Relaxed point defects in LuTa3O9 (P21/m)

Each is one defect in a periodic cell, named by the atoms that it adds and removes. Nearby atoms may have rearranged, and its site needn't be the most stable one. Unless it was free, the lattice is the bulk crystal's, which may come from another functional.

Ta in place of one O atom (Lu8O71Ta25, charge +3), loosely relaxed in r2SCAN:
104
Lattice="-0.3617 7.4065 8.2106 0.3617 7.4065 -8.2106 -10.3833 7.4065 0.0001" pbc="T T T"
O -8.328 14.35 -7.227
O -0.442 7.918 -6.432
O -5.635 10.614 -6.428
Ta -2.167 7.352 -5.717
O -2.765 9.258 -5.66
Ta -2.168 11.165 -5.717
Ta -7.313 11.272 -5.668
Ta -7.374 14.796 -5.728
O -6.597 13.011 -5.343
Lu -4.799 9.257 -4.666
Lu -10.024 16.666 -4.609
O -3.662 7.066 -4.382
O -8.853 11.452 -4.405
O -3.663 11.451 -4.382
O -8.846 14.48 -4.347
O -1.165 7.735 -3.856
O -6.37 10.764 -3.869
O -1.166 10.781 -3.856
O -6.361 15.174 -3.796
Lu -0.029 5.54 -3.592
Lu -5.169 12.987 -3.539
O -8.563 9.258 -2.919
O -3.377 9.258 -2.88
O -8.583 16.665 -2.765
O -2.058 5.556 -2.56
O -2.059 12.96 -2.559
Ta -2.659 7.466 -2.511
Ta -7.844 11.04 -2.484
Ta -2.66 11.051 -2.511
O -7.222 12.965 -2.541
Ta -7.856 14.83 -2.514
O -4.376 6.903 -1.793
O -9.563 11.604 -1.79
O -4.376 11.614 -1.793
O -9.605 14.289 -1.814
O -4.38 14.338 -1.791
O -9.605 19.04 -1.814
O -1.64 3.267 -0.963
O -6.873 7.856 -0.979
O -1.662 7.924 -1.006
O -1.661 10.593 -1.007
O -6.873 10.66 -0.979
O -7.019 15.359 -0.848
O -7.019 17.97 -0.848
O -9.723 9.258 -0.188
O -4.659 9.258 -0.212
O -4.72 16.665 -0.23
Ta -5.125 3.74 -0.003
Ta -0.096 7.345 -0.046
Ta -10.351 7.449 0.003
Ta -5.204 7.41 -0.008
Ta -10.351 11.067 0.003
Ta -5.204 11.106 -0.008
Ta -0.096 11.17 -0.046
Ta -5.125 14.776 -0.002
O -5.799 5.544 0.148
O -5.799 12.972 0.149
O -0.485 5.531 0.242
O -0.484 12.984 0.243
Ta -8.197 16.665 0.326
O -3.534 6.953 0.944
O -3.534 11.564 0.945
O -3.519 4.143 0.958
O -8.691 11.573 0.983
O -3.518 14.373 0.958
O -8.72 14.556 0.954
O -8.72 18.773 0.955
O -0.839 7.93 1.725
O -0.838 10.585 1.725
O -0.805 3.192 1.778
O -6.009 7.92 1.784
O -6.009 10.597 1.784
O -5.997 15.308 1.783
O -8.344 16.664 2.372
Ta -2.576 7.351 2.463
Ta -7.736 11.127 2.481
Ta -2.574 11.165 2.462
Ta -7.676 14.651 2.542
O -8.363 9.258 2.579
O -3.14 9.258 2.554
O -1.822 5.564 2.838
O -1.821 12.952 2.838
O -6.959 12.912 2.867
Lu -10.395 16.663 3.534
Lu -5.159 9.26 3.595
O -4.026 7.08 3.831
O -4.024 11.437 3.83
O -9.215 14.47 3.806
O -9.208 11.443 3.863
O -6.732 15.158 4.341
O -1.513 7.749 4.365
O -6.723 10.75 4.414
O -1.513 10.766 4.365
Lu -0.393 5.568 4.621
Lu -5.528 12.937 4.667
O -3.709 9.258 5.361
Ta -2.965 7.473 5.716
Ta -2.964 11.043 5.716
Ta -8.217 11.093 5.696
O -7.583 12.958 5.669
Ta -8.206 14.881 5.727
O -4.742 11.586 6.419
O -9.924 14.318 6.421
O -2.002 7.842 7.249

Ta in place of one O atom (Lu8O71Ta25, charge +5), loosely relaxed in r2SCAN:
104
Lattice="-0.3617 7.4065 8.2106 0.3617 7.4065 -8.2106 -10.3833 7.4065 0.0001" pbc="T T T"
O -0.476 7.918 -6.453
O -5.645 10.583 -6.429
Ta -2.224 7.343 -5.736
Ta -7.362 11.104 -5.733
Ta -2.224 11.174 -5.736
O -2.758 9.258 -5.64
Ta -7.385 14.578 -5.539
O -6.543 12.903 -5.36
Lu -10.083 16.665 -4.654
Lu -4.78 9.258 -4.604
O -3.66 7.09 -4.364
O -3.66 11.426 -4.364
O -8.845 11.466 -4.354
O -8.93 14.494 -4.403
O -6.402 15.18 -3.895
O -1.15 7.744 -3.815
O -6.353 10.756 -3.821
O -1.151 10.772 -3.815
Lu -0.059 5.537 -3.555
Lu -5.151 12.927 -3.535
O -8.551 9.258 -2.863
O -8.559 16.665 -2.923
O -3.347 9.258 -2.813
Ta -7.861 11.089 -2.553
O -7.232 12.978 -2.577
O -2.084 5.546 -2.546
Ta -2.582 7.479 -2.486
Ta -2.583 11.037 -2.486
O -2.084 12.97 -2.546
Ta -7.866 14.883 -2.422
O -4.38 6.921 -1.8
O -9.567 11.611 -1.766
O -4.38 11.596 -1.8
O -9.569 14.314 -1.757
O -4.387 14.311 -1.785
O -9.568 19.014 -1.756
O -1.641 3.201 -0.977
O -1.645 7.82 -0.928
O -6.993 7.927 -0.892
O -6.993 10.59 -0.892
O -1.645 10.696 -0.928
O -6.887 15.274 -0.944
O -6.886 18.054 -0.943
O -9.554 9.258 -0.204
O -4.787 9.258 -0.195
O -9.737 16.664 -0.162
O -4.641 16.665 -0.213
Ta -5.117 7.327 -0.055
Ta -5.117 11.189 -0.056
Ta -0.089 3.773 -0.003
Ta -0.089 14.744 -0.003
Ta -5.192 14.824 0.002
Ta -5.192 18.505 0.002
Ta -10.364 14.862 0.051
Ta -10.364 18.466 0.051
O -0.505 5.546 0.248
O -5.809 5.555 0.16
O -5.808 12.961 0.16
O -0.505 12.97 0.248
Ta -7.731 9.259 0.547
O -3.533 4.166 0.95
O -3.533 14.35 0.949
O -3.581 6.976 1.009
O -8.661 7.337 0.996
O -8.661 11.18 0.997
O -3.582 11.539 1.009
O -8.71 14.307 1.007
O -8.71 19.022 1.008
O -6.251 8.004 1.617
O -6.25 10.511 1.616
O -0.838 3.191 1.758
O -0.825 7.911 1.795
O -0.826 10.604 1.795
O -6.007 15.34 1.781
Ta -2.557 7.351 2.526
Ta -2.557 11.164 2.526
Ta -7.723 14.819 2.477
O -8.385 16.665 2.544
O -3.149 9.258 2.57
Ta -7.745 11.345 2.67
O -1.837 5.551 2.862
O -6.904 13.02 2.852
O -1.838 12.964 2.862
Lu -5.185 9.257 3.559
Lu -10.399 16.663 3.612
O -4.062 7.089 3.838
O -9.29 11.428 3.808
O -4.062 11.428 3.839
O -9.206 14.455 3.857
O -6.763 10.743 4.316
O -1.541 7.734 4.381
O -1.541 10.781 4.38
O -6.714 15.167 4.389
Lu -0.42 5.572 4.657
Lu -5.513 12.997 4.677
O -3.757 9.258 5.35
O -7.594 12.945 5.634
Ta -3.027 7.475 5.73
Ta -3.027 11.041 5.73
Ta -8.222 14.834 5.657
Ta -8.227 11.039 5.79
O -4.749 11.611 6.426
O -9.929 14.312 6.445
O -2.003 7.908 7.235

Ta in place of one O atom (Lu8O71Ta25, charge +7), loosely relaxed in r2SCAN:
104
Lattice="-0.3617 7.4065 8.2106 0.3617 7.4065 -8.2106 -10.3833 7.4065 0.0001" pbc="T T T"
O -8.392 14.253 -7.215
O -5.818 10.58 -6.57
O -0.456 7.936 -6.424
Ta -7.382 14.806 -5.768
Ta -2.176 7.361 -5.681
Ta -2.175 11.154 -5.681
O -2.803 9.258 -5.646
Ta -7.45 11.293 -5.561
O -6.63 12.988 -5.398
Lu -4.797 9.259 -4.599
Lu -10.019 16.663 -4.582
O -3.684 7.099 -4.364
O -3.683 11.417 -4.364
O -8.957 11.489 -4.425
O -8.857 14.489 -4.347
O -6.413 10.818 -3.917
O -6.357 15.153 -3.859
O -1.176 7.731 -3.836
O -1.176 10.784 -3.837
Lu -0.064 5.59 -3.565
Lu -5.167 12.979 -3.589
O -8.549 9.259 -2.926
O -3.371 9.258 -2.837
O -8.568 16.664 -2.783
O -7.235 12.948 -2.574
Ta -7.843 14.825 -2.58
O -2.064 5.562 -2.538
Ta -2.65 7.468 -2.466
Ta -2.65 11.048 -2.467
O -2.065 12.954 -2.538
Ta -7.872 11.047 -2.419
O -4.382 6.91 -1.789
O -4.381 11.607 -1.79
O -4.352 14.311 -1.834
O -9.572 11.619 -1.749
O -9.548 14.318 -1.72
O -9.55 19.011 -1.721
O -1.629 3.248 -0.967
O -6.881 7.871 -0.955
O -1.563 7.918 -0.991
O -6.88 10.645 -0.955
O -1.564 10.597 -0.991
O -6.937 15.308 -0.941
O -6.939 18.022 -0.941
O -9.675 9.257 -0.176
O -4.609 9.258 -0.219
Ta -5.04 3.881 -0.091
Ta -5.039 14.635 -0.091
O -5.075 16.665 -0.101
Ta -0.109 7.188 0.005
Ta -5.184 7.442 -0.011
Ta -10.373 7.503 0.035
Ta -10.372 11.012 0.035
Ta -5.183 11.075 -0.011
Ta -0.111 11.327 0.005
O -5.813 5.556 0.162
O -5.814 12.961 0.161
O -0.64 5.5 0.271
O -0.641 13.015 0.272
Ta -7.241 16.667 0.514
O -8.693 15.081 0.833
O -8.695 18.247 0.832
O -3.533 6.94 0.925
O -3.534 11.578 0.927
O -3.506 4.131 0.96
O -8.753 11.669 0.995
O -3.506 14.385 0.96
O -6.181 15.343 1.64
O -0.817 7.907 1.725
O -0.817 10.608 1.725
O -0.818 3.173 1.786
O -6.025 7.923 1.756
O -6.025 10.595 1.756
Ta -2.583 7.344 2.45
Ta -7.744 11.117 2.443
O -8.389 9.258 2.521
O -3.113 9.259 2.543
Ta -2.583 11.173 2.45
O -8.151 16.665 2.593
Ta -7.811 14.63 2.651
O -6.992 12.935 2.815
O -1.837 5.556 2.853
O -1.836 12.961 2.854
Lu -10.402 16.663 3.502
Lu -5.147 9.259 3.59
O -4.012 7.09 3.82
O -4.012 11.428 3.821
O -9.319 14.435 3.785
O -9.22 11.434 3.863
O -6.774 15.106 4.295
O -1.5 7.749 4.359
O -6.72 10.769 4.352
O -1.499 10.766 4.358
Lu -0.427 5.522 4.644
Lu -5.532 12.945 4.626
O -3.72 9.258 5.393
Ta -8.207 11.098 5.63
O -7.599 12.975 5.638
Ta -2.916 7.487 5.679
Ta -2.915 11.029 5.678
Ta -8.235 14.877 5.791
O -4.714 11.612 6.377
O -9.934 14.304 6.461
O -1.991 7.861 7.245

Ta in place of one O atom (Lu8O71Ta25, charge -1), loosely relaxed in r2SCAN:
104
Lattice="-0.3617 7.4065 8.2106 0.3617 7.4065 -8.2106 -10.3833 7.4065 0.0001" pbc="T T T"
O -8.316 14.364 -7.203
O -0.479 7.888 -6.413
O -5.622 10.596 -6.434
Ta -2.211 7.334 -5.683
O -2.793 9.258 -5.666
Ta -2.211 11.181 -5.682
Ta -7.302 11.255 -5.658
Ta -7.39 14.79 -5.678
O -6.576 12.999 -5.337
Lu -4.82 9.257 -4.671
Lu -10.079 16.664 -4.73
O -3.707 7.045 -4.397
O -8.851 11.447 -4.41
O -3.706 11.471 -4.397
O -8.875 14.444 -4.365
O -1.202 7.763 -3.854
O -1.201 10.753 -3.854
O -6.358 10.781 -3.842
O -6.396 15.174 -3.774
Lu -0.031 5.529 -3.595
Lu -5.208 13.023 -3.506
O -8.63 16.665 -3.065
O -8.52 9.258 -2.922
O -3.479 9.258 -2.904
O -2.085 5.558 -2.595
O -2.085 12.959 -2.595
Ta -2.667 7.495 -2.476
Ta -2.667 11.021 -2.476
Ta -7.852 11.073 -2.467
O -7.281 12.997 -2.512
Ta -7.976 14.927 -2.411
Ta -7.977 18.402 -2.411
O -9.708 14.251 -1.891
O -9.709 19.079 -1.891
O -4.405 6.905 -1.772
O -9.581 11.584 -1.815
O -4.405 11.612 -1.772
O -4.366 14.332 -1.788
O -1.668 3.304 -0.961
O -6.882 7.847 -0.956
O -1.667 7.879 -0.99
O -1.668 10.638 -0.99
O -6.881 10.67 -0.956
O -6.848 15.361 -0.893
O -6.848 17.969 -0.893
O -9.803 9.258 -0.155
O -4.65 9.258 -0.188
O -4.604 16.665 -0.156
Ta -10.316 15.009 -0.099
Ta -10.316 18.32 -0.099
Ta -5.084 3.738 -0.013
Ta -0.008 3.75 0.034
Ta -5.214 7.41 0.013
Ta -5.214 11.107 0.013
Ta -5.084 14.779 -0.013
Ta -0.008 14.767 0.034
O -5.772 5.537 0.185
O -0.41 5.592 0.206
O -0.41 12.925 0.206
O -5.773 12.979 0.185
Ta -8.056 16.665 0.226
O -3.529 6.964 0.946
O -3.53 11.553 0.947
O -8.629 14.569 0.933
O -8.629 18.76 0.934
O -3.485 4.184 0.959
O -8.678 11.559 1.009
O -3.485 14.332 0.957
O -0.841 3.221 1.798
O -6.011 7.915 1.804
O -0.816 7.93 1.757
O -6.012 10.601 1.804
O -0.817 10.587 1.757
O -5.984 15.326 1.777
Ta -2.539 7.369 2.44
Ta -2.539 11.147 2.441
O -8.34 16.664 2.388
O -8.366 9.258 2.546
Ta -7.753 11.133 2.534
O -3.158 9.258 2.552
Ta -7.664 14.667 2.552
O -1.834 5.568 2.854
O -6.938 12.924 2.875
O -1.835 12.948 2.854
Lu -10.335 16.665 3.491
Lu -5.193 9.258 3.618
O -4.024 7.085 3.826
O -4.024 11.431 3.827
O -9.236 11.479 3.846
O -9.213 14.476 3.801
O -1.497 7.766 4.359
O -6.758 10.748 4.438
O -1.496 10.75 4.359
O -6.72 15.141 4.369
Lu -0.393 5.581 4.615
Lu -5.571 12.899 4.707
O -3.736 9.258 5.357
Ta -2.947 7.47 5.69
Ta -2.946 11.047 5.69
O -7.643 12.926 5.699
Ta -8.214 14.85 5.744
O -4.727 11.591 6.423
O -9.943 14.339 6.396
O -2.03 7.807 7.249

Ta in place of one O atom (Lu8O71Ta25, charge -3), loosely relaxed in r2SCAN:
104
Lattice="-0.3617 7.4065 8.2106 0.3617 7.4065 -8.2106 -10.3833 7.4065 0.0001" pbc="T T T"
O -8.321 14.368 -7.23
O -0.477 7.891 -6.51
O -5.679 10.608 -6.455
Ta -2.224 7.347 -5.788
Ta -2.225 11.187 -5.794
O -2.779 9.263 -5.676
Ta -7.385 11.175 -5.702
Ta -7.284 14.766 -5.727
O -6.619 12.951 -5.343
Lu -9.946 16.669 -4.935
Lu -4.866 9.263 -4.754
O -3.639 7.076 -4.395
O -3.647 11.443 -4.4
O -8.862 11.474 -4.371
O -8.858 14.601 -4.419
O -1.09 7.835 -3.876
O -1.113 10.737 -3.918
O -6.338 10.752 -3.856
O -6.334 15.188 -3.886
Lu 0.032 5.638 -3.543
Lu -5.227 12.964 -3.502
O -3.673 9.258 -2.919
O -8.546 9.26 -2.847
O -2.01 5.614 -2.569
Ta -2.612 7.626 -2.562
Ta -2.6 10.88 -2.573
O -7.201 12.92 -2.564
O -2.006 12.904 -2.56
Ta -7.976 15.334 -2.61
Ta -7.972 17.976 -2.614
Ta -7.771 11.113 -2.473
O -4.348 6.923 -1.78
Ta -0.3 9.206 -1.796
O -4.332 11.591 -1.78
O -9.543 11.683 -1.788
O -4.363 14.312 -1.801
O -9.71 14.643 -1.838
O -9.714 18.635 -1.84
O -1.623 3.266 -0.973
O -6.878 15.238 -1.007
O -6.88 18.085 -1.012
O -1.686 7.812 -0.884
O -6.83 7.869 -0.941
O -6.819 10.654 -0.944
O -1.666 10.667 -0.901
O -9.752 9.255 -0.199
O -4.54 9.258 -0.163
O -4.597 16.665 -0.19
Ta -5.138 7.399 -0.052
Ta -5.124 11.119 -0.055
Ta -5.304 14.846 -0.088
Ta -5.306 18.483 -0.09
Ta -10.31 7.406 -0.027
Ta -10.312 11.109 -0.027
O -9.744 16.67 0.047
O -0.551 5.517 0.212
O -5.706 5.567 0.21
Ta -0.023 7.351 0.168
Ta -0.02 11.16 0.153
O -5.695 12.949 0.213
O -0.551 12.992 0.208
O -3.547 4.141 0.931
O -3.537 14.381 0.94
O -3.479 6.967 0.997
O -8.682 11.549 0.982
O -3.467 11.554 0.993
O -8.678 14.299 0.99
O -8.682 19.034 0.985
O -0.845 3.217 1.696
O -5.94 7.912 1.784
O -5.937 10.607 1.783
O -6.036 15.314 1.758
O -0.803 7.912 1.878
O -0.802 10.616 1.87
O -8.26 9.256 2.424
Ta -2.567 7.341 2.538
Ta -7.643 11.156 2.483
Ta -2.56 11.192 2.542
Ta -7.742 14.75 2.513
O -3.108 9.265 2.593
O -8.352 16.665 2.563
O -1.793 5.547 2.866
O -6.982 12.97 2.871
O -1.789 12.986 2.88
Lu -5.145 9.257 3.602
Lu -10.337 16.665 3.671
O -9.22 11.314 3.797
O -9.223 14.449 3.842
O -4.02 7.057 3.855
O -4.019 11.465 3.853
O -6.696 10.726 4.323
O -1.497 7.727 4.411
O -1.495 10.795 4.408
O -6.699 15.175 4.356
Lu -0.336 5.464 4.658
Lu -5.589 12.959 4.71
O -3.657 9.259 5.367
O -7.558 13.008 5.648
Ta -2.96 11.103 5.748
Ta -8.138 14.807 5.738
Ta -2.955 7.408 5.751
O -4.726 11.611 6.407
O -9.908 14.231 6.423
O -1.986 7.843 7.245

Ta in place of one O atom (Lu8O71Ta25, charge +2, atomic moments summing to 0.7 μB), loosely relaxed in r2SCAN:
104
Lattice="-0.3617 7.4065 8.2106 0.3617 7.4065 -8.2106 -10.3833 7.4065 0.0001" pbc="T T T"
O -8.317 14.365 -7.227
O -0.456 7.906 -6.433
O -5.634 10.605 -6.428
Ta -2.18 7.348 -5.706
O -2.778 9.258 -5.659
Ta -2.18 11.168 -5.706
Ta -7.307 11.259 -5.658
Ta -7.381 14.791 -5.708
O -6.592 13.002 -5.343
Lu -4.798 9.256 -4.653
Lu -10.037 16.665 -4.652
O -3.674 7.065 -4.373
O -8.85 11.448 -4.406
O -3.674 11.45 -4.374
O -8.858 14.46 -4.371
O -1.175 7.741 -3.86
O -6.362 10.769 -3.856
O -1.175 10.775 -3.86
O -6.38 15.164 -3.786
Lu -0.027 5.532 -3.605
Lu -5.189 12.999 -3.525
O -8.552 9.258 -2.92
O -3.376 9.258 -2.871
O -8.599 16.664 -2.889
O -2.056 5.558 -2.562
O -2.057 12.958 -2.562
Ta -2.657 7.463 -2.501
Ta -7.845 11.047 -2.478
Ta -2.657 11.053 -2.501
O -7.248 12.97 -2.536
Ta -7.907 14.852 -2.482
O -9.648 14.247 -1.864
O -9.649 19.082 -1.865
O -4.375 6.904 -1.783
O -9.57 11.587 -1.798
O -4.374 11.613 -1.783
O -4.373 14.335 -1.787
O -1.647 3.285 -0.96
O -6.874 7.854 -0.972
O -1.649 7.931 -1.008
O -1.649 10.585 -1.008
O -6.873 10.661 -0.972
O -6.961 15.351 -0.872
O -6.962 17.978 -0.873
O -9.753 9.258 -0.178
O -4.659 9.258 -0.206
O -4.681 16.664 -0.211
Ta -0.047 7.409 -0.061
Ta -0.047 11.107 -0.061
Ta -5.116 3.737 -0.007
Ta -10.354 7.426 0.009
Ta -5.212 7.412 0.007
Ta -10.353 11.09 0.009
Ta -5.212 11.103 0.007
Ta -5.116 14.778 -0.006
O -5.791 5.542 0.156
O -0.421 5.558 0.238
O -5.791 12.973 0.156
O -0.421 12.958 0.238
Ta -8.175 16.665 0.288
O -3.532 6.954 0.939
O -3.533 11.562 0.94
O -3.516 4.155 0.963
O -8.679 11.558 0.984
O -3.515 14.361 0.963
O -8.686 14.568 0.95
O -8.686 18.761 0.951
O -0.849 7.923 1.735
O -0.849 10.594 1.735
O -0.818 3.203 1.777
O -6.004 7.916 1.798
O -6.004 10.6 1.798
O -5.996 15.316 1.783
O -8.344 16.664 2.403
Ta -2.577 7.358 2.457
Ta -7.742 11.132 2.503
Ta -2.576 11.159 2.458
O -8.357 9.258 2.567
O -3.162 9.258 2.559
Ta -7.67 14.664 2.553
O -1.835 5.566 2.839
O -1.834 12.95 2.841
O -6.954 12.92 2.869
Lu -10.379 16.666 3.513
Lu -5.182 9.259 3.618
O -4.03 7.077 3.839
O -4.03 11.44 3.84
O -9.22 11.463 3.84
O -9.212 14.475 3.804
O -1.512 7.755 4.362
O -6.742 10.758 4.424
O -1.512 10.762 4.363
O -6.724 15.153 4.355
Lu -0.391 5.579 4.604
Lu -5.552 12.924 4.687
O -3.712 9.258 5.368
Ta -2.96 7.473 5.709
Ta -2.96 11.044 5.71
Ta -8.27 11.071 5.728
O -7.611 12.953 5.674
Ta -8.208 14.876 5.732
O -4.735 11.588 6.423
O -9.932 14.335 6.412
O -2.009 7.825 7.251

Ta in place of one O atom (Lu8O71Ta25, charge +4, atomic moments summing to 0.8 μB), loosely relaxed in r2SCAN:
104
Lattice="-0.3617 7.4065 8.2106 0.3617 7.4065 -8.2106 -10.3833 7.4065 0.0001" pbc="T T T"
Ta -4.824 11.105 -8.204
O -0.477 7.922 -6.451
O -5.642 10.589 -6.425
Ta -2.217 7.345 -5.732
Ta -7.364 11.116 -5.734
Ta -2.217 11.172 -5.733
O -2.766 9.258 -5.64
Ta -7.385 14.611 -5.526
O -6.555 12.914 -5.354
Lu -10.068 16.666 -4.653
Lu -4.79 9.259 -4.608
O -3.662 7.085 -4.367
O -3.661 11.431 -4.367
O -8.85 11.467 -4.363
O -8.927 14.495 -4.385
O -6.39 15.175 -3.862
O -1.156 7.744 -3.816
O -6.355 10.759 -3.824
O -1.157 10.772 -3.816
Lu -0.057 5.54 -3.554
Lu -5.161 12.925 -3.532
O -8.56 9.258 -2.881
O -8.556 16.664 -2.904
O -3.35 9.258 -2.826
O -7.239 12.977 -2.572
O -2.081 5.544 -2.55
Ta -2.598 7.477 -2.48
Ta -2.599 11.039 -2.479
Ta -7.863 11.081 -2.545
O -2.081 12.972 -2.55
Ta -7.862 14.88 -2.41
O -4.381 6.916 -1.803
O -9.577 11.619 -1.782
O -4.381 11.6 -1.804
O -9.572 14.316 -1.757
O -4.39 14.314 -1.787
O -9.572 19.012 -1.757
O -1.662 3.207 -0.977
O -1.649 7.816 -0.929
O -6.994 7.915 -0.91
O -6.994 10.601 -0.91
O -1.649 10.701 -0.928
O -6.886 15.271 -0.929
O -6.886 18.057 -0.93
O -9.606 9.258 -0.263
O -4.719 9.258 -0.225
O -9.751 16.665 -0.162
O -4.642 16.665 -0.209
Ta -0.084 3.73 -0.02
Ta -5.146 7.358 -0.048
Ta -5.146 11.158 -0.049
Ta -5.185 14.817 0.006
Ta -0.084 14.786 -0.02
Ta -10.37 14.851 0.048
Ta -10.371 18.478 0.049
O -0.481 5.53 0.244
O -5.796 5.558 0.159
O -5.796 12.958 0.159
O -0.481 12.986 0.244
Ta -7.723 9.258 0.582
O -3.528 4.165 0.954
O -3.574 6.975 0.993
O -8.662 7.359 1.011
O -8.661 11.157 1.012
O -3.574 11.54 0.993
O -8.706 14.313 1
O -3.528 14.351 0.954
O -8.707 19.016 1
O -6.197 7.992 1.653
O -6.197 10.524 1.652
O -0.839 3.187 1.759
O -0.823 7.91 1.794
O -0.824 10.606 1.794
O -6.003 15.335 1.786
Ta -2.563 7.348 2.507
Ta -2.563 11.168 2.507
Ta -7.725 14.806 2.476
O -8.374 16.664 2.543
O -3.149 9.258 2.565
Ta -7.745 11.312 2.685
O -1.834 5.554 2.861
O -6.916 13.009 2.858
O -1.835 12.962 2.861
Lu -5.188 9.257 3.548
Lu -10.399 16.663 3.599
O -4.062 7.082 3.834
O -9.288 11.428 3.826
O -4.062 11.434 3.835
O -9.211 14.456 3.848
O -6.751 10.747 4.349
O -1.545 7.737 4.376
O -1.545 10.778 4.376
O -6.716 15.163 4.387
Lu -0.418 5.568 4.659
Lu -5.524 12.997 4.682
O -3.762 9.258 5.34
O -7.601 12.945 5.638
Ta -3.031 7.473 5.721
Ta -3.031 11.042 5.721
Ta -8.224 14.842 5.666
Ta -8.224 11.042 5.801
O -4.751 11.608 6.424
O -9.938 14.303 6.429
O -2.024 7.903 7.234

Ta in place of one O atom (Lu8O71Ta25, charge +6, atomic moments summing to 0.6 μB), loosely relaxed in r2SCAN:
104
Lattice="-0.3617 7.4065 8.2106 0.3617 7.4065 -8.2106 -10.3833 7.4065 0.0001" pbc="T T T"
O -8.383 14.273 -7.216
O -5.838 10.579 -6.562
O -0.46 7.928 -6.427
Ta -7.379 14.813 -5.762
Ta -2.186 7.356 -5.683
Ta -2.185 11.159 -5.683
O -2.794 9.258 -5.647
Ta -7.429 11.329 -5.568
O -6.602 13.011 -5.376
Lu -4.809 9.258 -4.627
Lu -10.029 16.664 -4.597
O -3.687 7.092 -4.371
O -3.686 11.424 -4.371
O -8.939 11.484 -4.404
O -8.854 14.479 -4.36
O -6.409 10.792 -3.91
O -6.358 15.164 -3.85
O -1.176 7.732 -3.84
O -1.176 10.784 -3.84
Lu -0.058 5.584 -3.564
Lu -5.157 12.981 -3.57
O -8.55 9.259 -2.923
O -3.376 9.258 -2.851
O -8.572 16.664 -2.829
O -7.232 12.951 -2.578
Ta -7.849 14.835 -2.573
O -2.068 5.562 -2.544
Ta -2.64 7.477 -2.461
Ta -2.64 11.038 -2.46
O -2.068 12.953 -2.545
Ta -7.866 11.047 -2.428
O -4.373 6.909 -1.786
O -4.373 11.607 -1.786
O -4.358 14.32 -1.823
O -9.568 11.616 -1.748
O -9.559 14.309 -1.747
O -9.561 19.021 -1.747
O -1.631 3.253 -0.964
O -6.876 7.868 -0.958
O -1.565 7.92 -0.995
O -6.875 10.648 -0.959
O -1.565 10.595 -0.995
O -6.957 15.3 -0.935
O -6.957 18.029 -0.935
O -9.692 9.258 -0.177
O -4.614 9.258 -0.217
Ta -5.07 3.849 -0.079
Ta -5.07 14.667 -0.08
O -5.035 16.664 -0.126
Ta -0.075 7.207 0.007
Ta -5.184 7.434 -0.01
Ta -10.373 7.495 0.034
Ta -10.371 11.021 0.034
Ta -5.183 11.083 -0.01
Ta -0.076 11.309 0.007
O -5.81 5.558 0.162
O -5.811 12.958 0.162
O -0.625 5.514 0.254
O -0.626 13.002 0.255
Ta -7.375 16.665 0.521
O -3.529 6.943 0.932
O -3.529 11.573 0.933
O -8.671 14.829 0.884
O -8.671 18.501 0.883
O -3.525 4.124 0.966
O -8.745 11.65 0.996
O -3.526 14.391 0.966
O -6.2 15.343 1.648
O -0.811 7.913 1.724
O -0.811 10.603 1.724
O -0.821 3.181 1.783
O -6.019 7.928 1.761
O -6.019 10.589 1.76
Ta -7.741 11.111 2.45
Ta -2.572 7.347 2.451
O -8.391 9.258 2.52
O -3.112 9.258 2.546
Ta -2.572 11.17 2.451
O -8.249 16.665 2.485
Ta -7.791 14.593 2.643
O -1.831 5.557 2.85
O -6.963 12.912 2.836
O -1.831 12.959 2.85
Lu -10.386 16.665 3.502
Lu -5.146 9.259 3.591
O -4.009 7.089 3.822
O -4.009 11.428 3.823
O -9.301 14.44 3.807
O -9.216 11.444 3.851
O -6.771 15.131 4.301
O -1.499 7.749 4.362
O -6.721 10.758 4.361
O -1.499 10.766 4.362
Lu -0.42 5.527 4.645
Lu -5.521 12.941 4.646
O -3.716 9.258 5.388
Ta -8.212 11.088 5.639
O -7.595 12.972 5.634
Ta -2.922 7.483 5.683
Ta -2.921 11.032 5.683
Ta -8.229 14.876 5.782
O -4.72 11.602 6.389
O -9.931 14.307 6.462
O -1.995 7.856 7.247
